Relaxed structures: amorphous C95Si5 at 3.284 g/cm³

A learned potential made each cell by melting and quenching, and DFT then relaxed it at 0 K.

A cell of the glass, at a fixed density (C95Si5), relaxed in r2SCAN+rVV10:
100
Lattice="8.6534 0 0 0 8.6534 0 0 0 8.6534" pbc="T T T"
C 1.995 7.697 0.08
C 2.281 6.187 0.158
C 0.473 7.941 0.366
C 8.1 5.084 0.496
C 0.24 0.791 0.607
C 8.258 3.488 0.64
C 6.547 5.275 0.599
C 3.815 2.287 0.74
C 6.942 2.646 0.748
C 6.283 6.76 0.651
C 4.46 8.307 0.739
C 7.272 1.093 0.818
C 4.745 6.787 0.838
C 3.725 3.76 0.925
C 3.009 8.454 1.033
C 2.837 1.3 1.52
C 1.837 5.713 1.496
Si 2.028 3.923 1.609
C 0.299 5.874 1.67
C 0.051 7.354 1.701
C 1.211 1.044 1.833
C 0.335 3.296 1.944
C 6.055 4.556 1.92
C 5.084 0.067 1.968
C 6.409 3.172 1.972
C 7.126 7.502 1.987
C 6.533 0.311 2.057
C 4.413 4.452 2.066
C 4.221 5.955 2.271
C 2.792 7.819 2.388
C 2.779 6.338 2.558
C 1.375 8.362 2.612
C 0.544 2.047 2.741
C 3.497 1.326 3.048
C 4.101 8.579 3.08
C 6.091 2.514 3.203
Si 0.202 4.758 3.193
C 6.366 5.326 3.2
C 6.905 6.774 3.303
C 6.667 1.138 3.36
C 3.894 3.802 3.443
C 8.125 1.299 3.542
C 2.31 3.726 3.474
C 4.531 2.433 3.573
C 5.021 5.822 3.659
C 1.542 2.518 3.967
C 1.444 0.024 4.099
C 2.46 1.299 4.21
C 7.17 4.582 4.244
C 5.624 6.964 4.349
C 0.06 0.438 4.395
C 4.825 8.254 4.41
C 6.726 3.205 4.502
C 4.211 4.862 4.461
Si 2.463 5.718 4.493
Si 8.443 6.677 4.513
C 5.829 0.708 4.649
C 4.83 1.936 4.987
C 1.695 7.428 4.954
Si 8.603 2.432 5.274
C 7.974 8.267 5.313
C 3.473 1.312 5.479
C 7.365 5.517 5.513
C 5.676 3.051 5.642
C 4.033 8.569 5.686
C 6.698 0.175 5.799
C 4.696 4.305 5.818
C 6.094 6.421 5.805
C 1.42 7.844 6.28
C 2.644 5.402 6.514
C 2.708 1.842 6.642
C 5.189 5.499 6.573
C 6.127 7.673 6.65
C 0.092 8.251 6.576
C 7.958 4.908 6.685
C 8.521 1.066 6.845
C 3.505 4.173 6.817
C 3.619 7.71 6.802
C 7.047 1.18 6.941
C 6.595 2.659 6.875
C 8.025 3.486 6.853
C 2.527 3.178 7.023
C 3.816 6.279 6.983
C 4.841 8.419 6.96
C 2.021 1.003 7.422
C 2.315 8.178 7.364
C 1.577 5.32 7.687
C 8.636 5.72 7.748
C 8.325 7.322 7.824
C 1.576 3.781 7.853
C 0.671 1.525 7.994
C 0.322 3.052 8.024
C 6.849 7.607 8.033
C 5.623 4.57 8.127
C 5.089 0.527 8.24
C 5.929 2.994 8.175
C 6.619 0.464 8.264
C 4.134 4.563 8.373
C 4.76 1.965 8.477
C 3.77 6.007 8.495

A cell of the glass, at a fixed density (C95Si5), relaxed in r2SCAN+rVV10:
100
Lattice="8.6534 0 0 0 8.6534 0 0 0 8.6534" pbc="T T T"
C 2.434 7.543 0.208
C 8.617 0.607 0.317
C 8.37 6.909 0.542
C 3.34 3.998 0.608
C 5.325 5.83 0.715
C 7.508 1.558 0.818
C 2.893 5.377 0.934
C 3.834 7.678 0.903
C 4.821 1.271 0.987
Si 5.546 3.945 1.035
C 6.305 0.582 1.127
C 1.096 7.407 1.142
C 0.801 0.164 1.498
C 4.062 6.322 1.472
C 3.793 0.305 1.665
C 6.35 5.987 1.669
C 2.104 2.225 1.794
C 0.859 2.86 1.772
C 3.284 3.043 1.757
C 7.46 6.917 1.81
C 2.251 0.745 1.912
C 4.674 2.458 1.898
C 0.782 4.267 1.901
C 8.218 2.105 2.038
C 1.866 5.21 2.014
C 6.6 8.219 2.282
C 1.219 6.535 2.379
C 8.302 4.821 2.514
C 8.629 0.809 2.733
C 5.986 4.915 2.69
C 7.136 4.126 2.834
C 8.411 6.264 2.814
C 4.353 6.537 2.915
C 4.419 0.328 3.124
C 7.382 2.748 3.128
C 5.398 7.765 3.173
C 2.06 0.14 3.318
C 7.354 0.318 3.341
C 4.857 1.806 3.337
Si 3.004 4.129 3.53
C 4.723 5.155 3.459
C 1.836 7.218 3.539
C 0.99 0.924 3.791
C 6.384 1.836 3.817
C 3.291 7.056 3.828
C 3.319 8.548 4.019
Si 0.4 3.254 4.176
C 8.297 6.604 4.314
C 3.777 2.531 4.538
C 7.523 8.054 4.507
C 6.052 7.623 4.648
C 1.111 6.593 4.818
C 4.823 5.402 4.93
C 1.131 1.55 5.026
C 2.263 5.356 4.984
C 3.502 6.245 5.048
C 7.45 5.771 5.233
C 6.217 2.227 5.337
C 5.979 6.24 5.331
C 3.085 0.281 5.429
C 2.643 1.696 5.377
C 5.54 8.554 5.613
C 4.755 2.833 5.716
Si 7.457 3.884 5.704
C 7.805 0.188 5.822
C 0.017 1.399 5.908
C 4.842 4.303 6.024
C 6.434 0.867 6.15
C 4.283 8.399 6.178
C 1.104 7.147 6.336
C 3.548 7.057 6.263
C 2.241 4.781 6.397
C 2.328 7.961 6.405
C 1.665 3.494 6.702
C 7.616 6.304 6.705
C 2.558 2.255 6.79
C 8.276 7.676 6.805
C 6.138 4.478 6.902
C 3.704 4.732 6.931
C 6.153 6.033 6.894
C 0.328 3.53 6.995
C 8.47 2.19 7.241
C 4.043 2.492 7.232
C 1.504 5.855 7.282
C 3.821 6.113 7.416
C 4.148 0.109 7.591
C 6.189 1.161 7.597
C 1.988 1.258 7.733
C 2.638 8.599 7.769
C 0.72 1.385 8.045
C 4.726 1.4 8.013
C 3.777 3.725 7.997
Si 8.499 5.264 7.996
C 5.168 6.44 7.978
C 7.143 2.265 8.1
C 6.616 3.733 8.209
C 2.582 6.198 8.296
C 7.904 8.037 8.287
C 4.977 7.827 8.39
C 6.376 8.545 8.467

A cell of the glass, at a fixed density (C95Si5), relaxed in r2SCAN+rVV10:
100
Lattice="8.6534 0 0 0 8.6534 0 0 0 8.6534" pbc="T T T"
Si 1.251 7.516 0.155
C 3.731 4.395 0.539
C 0.788 0.564 0.58
Si 2.225 5.241 0.6
C 6.746 7.466 0.552
C 5.447 8.206 0.572
C 7.267 3.261 0.705
C 7.999 5.527 0.819
C 2.787 6.977 0.852
C 6.54 6.008 0.963
C 1.768 1.645 1.117
C 6.932 1.901 1.295
C 4.663 2.349 1.276
C 0.683 2.639 1.29
C 0.125 6.651 1.469
C 4.262 3.592 1.585
C 7.946 4.298 1.659
C 7.738 7.721 1.779
C 8.649 0.314 1.889
C 5.243 0.102 1.995
C 3.816 0.115 2.052
C 5.646 1.62 2.101
C 8.174 1.712 2.056
C 0.583 3.832 2.212
C 1.613 4.928 2.286
C 3.171 7.467 2.264
C 6.278 5.743 2.487
C 2.04 1.429 2.729
C 1.006 6.288 2.691
C 7.097 4.559 2.791
C 4.11 4.147 2.934
C 0.965 0.156 3.037
C 3.341 0.881 3.056
C 6.94 7.151 3.065
C 1.902 7.517 3.058
C 2.606 4.293 3.237
C 4.957 5.467 3.221
C 5.568 7.864 3.249
C 8.038 2.285 3.427
C 4.367 6.844 3.358
C 6.84 3.265 3.528
C 5.684 2.304 3.599
C 2.001 2.768 3.587
C 0.557 3.179 3.673
C 4.447 3.108 4.004
C 7.421 4.478 4.218
C 0.638 6.393 4.192
C 8.652 0.06 4.33
C 3.915 0.66 4.295
C 7.992 7.216 4.33
C 5.26 0.051 4.501
C 7.754 1.276 4.483
C 1.915 7.244 4.56
C 6.176 1.248 4.659
C 3.024 2.605 4.691
C 2.446 4.861 4.676
C 0.077 4.083 4.815
C 5.184 5.32 4.797
C 1.005 5.203 5.043
C 4.29 6.595 5.016
C 6.655 5.274 5.21
C 2.82 6.232 5.216
C 3.267 1.311 5.318
C 4.656 3.919 5.263
C 3.125 3.801 5.569
C 7.345 6.596 5.631
C 5.015 7.802 5.772
C 7.868 1.998 5.915
Si 1.216 8.483 5.854
C 6.315 1.895 6.074
C 8.214 3.488 6.141
C 5.637 3.231 6.267
C 6.779 4.238 6.291
C 6.423 7.526 6.332
C 1.66 5.809 6.407
C 2.94 0.671 6.587
C 8.528 0.923 6.755
C 7.26 8.637 6.924
C 0.965 7 7.016
C 4.155 8.418 6.964
C 2.793 3.685 7.052
C 8.209 6.502 7.083
C 6.33 1.038 7.38
C 1.703 4.633 7.431
C 0.302 3.997 7.502
C 6.809 4.783 7.609
C 5.138 3.161 7.724
C 7.212 7.441 7.74
C 4.009 4.089 7.804
C 8.123 5.219 7.929
C 5.098 0.593 8.036
Si 2.762 1.945 8.015
C 8.582 1.363 8.2
C 4.489 5.406 8.235
Si 4.106 7.18 8.357
C 4.534 1.93 8.484
C 6.231 3.819 8.527
C 7.175 1.427 8.558
C 0.02 2.891 8.599
C 5.855 5.239 8.593

A cell of the glass, at a fixed density (C95Si5), relaxed in r2SCAN+rVV10:
100
Lattice="8.6534 0 0 0 8.6534 0 0 0 8.6534" pbc="T T T"
C 6.041 4.756 0.042
C 7.66 4.919 0.012
C 0.51 0.25 0.115
Si 3.171 4.632 0.245
C 8.079 6.346 0.223
C 5.453 0.116 0.316
C 6.633 1.115 0.389
C 5.689 3.377 0.414
C 2.633 2.88 0.511
C 3.383 1.663 0.63
C 0.829 6.144 0.909
C 8.264 2.747 1.023
C 6.823 6.91 1.007
C 7.99 4.238 1.323
C 5.912 5.567 1.369
C 0.64 0.014 1.537
C 3.391 8.067 1.466
C 7.335 1.598 1.624
C 4.863 8.465 1.605
C 2.962 0.84 1.827
C 0.671 4.842 1.755
C 5.834 3.31 1.93
C 4.413 5.173 1.943
C 1.145 7.21 1.945
Si 1.201 2.868 1.96
C 1.585 0.977 2.25
C 6.776 4.477 2.175
C 8.003 0.379 2.269
C 4.552 3.802 2.352
C 3.172 5.698 2.355
C 2.714 7.074 2.358
C 7.065 7.821 2.364
C 5.189 0.986 2.586
C 6.252 2.036 2.595
C 5.7 8.268 2.856
C 3.663 2.957 3.008
C 3.855 1.458 3.066
C 0.876 5.284 3.203
C 0.557 6.772 3.272
C 2.381 4.98 3.52
C 1.3 0.516 3.635
C 2.584 3.523 3.63
C 7.131 4.612 3.618
C 7.719 7.103 3.578
C 8.441 0.656 3.733
C 0.41 3.01 3.929
C 5.039 7.603 3.947
C 8.623 4.422 4.041
C 6.876 5.982 4.138
C 2.807 7.19 4.058
C 5.435 6.285 4.227
C 1.421 7.646 4.194
C 6.641 2.241 4.28
C 8.114 1.955 4.44
C 3.53 0.932 4.473
C 6.374 3.681 4.544
C 3.838 8.122 4.451
C 2.003 1.301 4.682
C 1.735 2.833 4.65
C 4.556 5.348 4.66
C 3.098 5.802 4.719
C 7.967 8.198 4.699
C 5.016 3.986 4.929
C 8.629 5.03 5.375
C 7.491 5.824 5.468
C 0.725 7.945 5.477
C 6.027 1.392 5.597
C 4.405 1.513 5.63
C 4.264 3.041 5.668
C 7.177 0.249 5.822
C 1.203 0.735 5.835
C 8.383 1.387 5.905
C 1.84 3.52 6.138
C 2.976 6.008 6.316
C 3.286 3.745 6.391
Si 6.712 4.064 6.426
C 0.829 4.702 6.542
C 7.053 6.443 6.589
C 3.776 0.778 6.895
C 6.432 2.273 6.874
C 0.822 7.244 6.861
Si 3.958 7.521 6.903
C 2.128 0.79 7.033
C 1.633 5.976 7.034
C 3.817 4.902 7.114
C 7.867 1.87 7.226
C 5.678 6.642 7.179
C 5.356 5.149 7.376
C 8.101 7.01 7.445
C 7.261 8.245 7.375
C 8.299 4.191 7.527
Si 1.658 2.423 7.692
C 1.588 8.306 7.892
C 8.568 2.837 8.109
C 7.83 0.686 8.169
C 4.426 1.175 8.32
C 5.753 2.169 8.258
C 6.134 7.623 8.307
C 2.005 6.08 8.566
C 2.794 7.485 8.564

A cell of the glass, at a fixed density (C95Si5), relaxed in r2SCAN+rVV10:
100
Lattice="8.6534 0 0 0 8.6534 0 0 0 8.6534" pbc="T T T"
C 5.674 0.15 0.023
C 3.048 1.239 0.245
C 0.806 0.706 0.272
C 7.754 2.405 0.253
C 7.196 8.624 0.272
C 6.049 4.02 0.465
C 7.32 4.913 0.489
C 4.405 5.821 0.605
C 6.26 2.487 0.664
C 6.962 6.429 0.671
C 3.095 6.198 1.014
C 2.657 3.835 1.082
C 2.823 7.628 1.134
C 1.55 2.731 1.201
C 5.534 6.729 1.168
C 8.643 2.972 1.401
C 8.356 4.428 1.448
C 5.022 4.633 1.434
C 2.185 5.194 1.413
C 0.466 6.846 1.398
C 5.173 8.244 1.429
C 0.773 5.456 1.703
C 0.998 0.514 1.805
C 3.321 1.23 1.791
C 7.678 7.048 1.907
C 7.352 8.539 1.858
C 3.931 3.694 2.031
C 1.532 7.764 1.992
C 3.794 8.398 1.993
C 5.795 1.964 2.106
C 1.928 1.628 2.247
C 5.597 5.81 2.334
C 6.066 0.374 2.421
C 4.285 2.265 2.414
C 8.378 0.657 2.603
C 8.101 2.286 2.748
C 8.42 5.034 2.751
C 7.244 6.002 2.941
C 6.645 2.66 3.083
Si 3.227 4.946 3.187
C 4.552 6.269 3.364
C 3.661 7.71 3.383
C 2.055 7.641 3.521
C 1.607 1.862 3.746
C 0.299 2.739 3.908
C 0.28 4.342 3.949
C 6.065 0.387 4.032
C 4.046 2.175 3.964
C 8.532 0.075 4.16
C 1.662 4.936 4.218
C 1.385 0.339 4.301
C 6.19 3.197 4.256
C 6.891 5.777 4.361
C 4.752 1.006 4.587
C 2.648 2.439 4.642
C 5.425 6.318 4.629
C 1.747 6.415 4.637
C 4.142 8.305 4.735
C 4.83 3.109 4.834
C 7.701 4.754 4.846
C 7.447 0.955 4.854
C 5.572 7.802 4.949
C 2.612 3.978 4.987
C 8.175 2.403 5.164
C 4.009 4.333 5.181
C 7.125 3.495 5.369
Si 8.632 7.159 5.54
C 4.374 5.724 5.644
C 1.907 0.3 5.723
C 2.903 6.46 5.741
C 4.917 1.827 5.865
C 3.142 7.974 5.877
C 2.473 1.7 6.069
C 7.009 0.741 6.283
C 6.204 8.097 6.356
C 0.132 2.341 6.624
C 0.788 8.522 6.649
C 3.779 1.417 6.745
C 6.076 1.852 6.803
C 6.595 3.287 6.819
C 7.11 6.963 6.792
Si 2.143 4.882 6.852
C 8.323 0.921 6.985
C 1.576 2.48 7.042
C 3.769 8.473 7.136
Si 5.387 6.01 7.252
C 5.146 7.98 7.465
C 7.94 3.246 7.559
C 5.593 4.195 7.661
C 0.603 5.557 7.69
C 8.249 4.664 7.949
Si 3.721 3.832 8.047
C 1.29 8.198 8.05
C 4.033 1.983 8.088
C 5.501 1.628 8.278
C 7.594 7.282 8.259
C 2.801 8.4 8.392
C 8.111 1.014 8.468
C 0.451 6.961 8.472
C 1.709 1.883 8.589
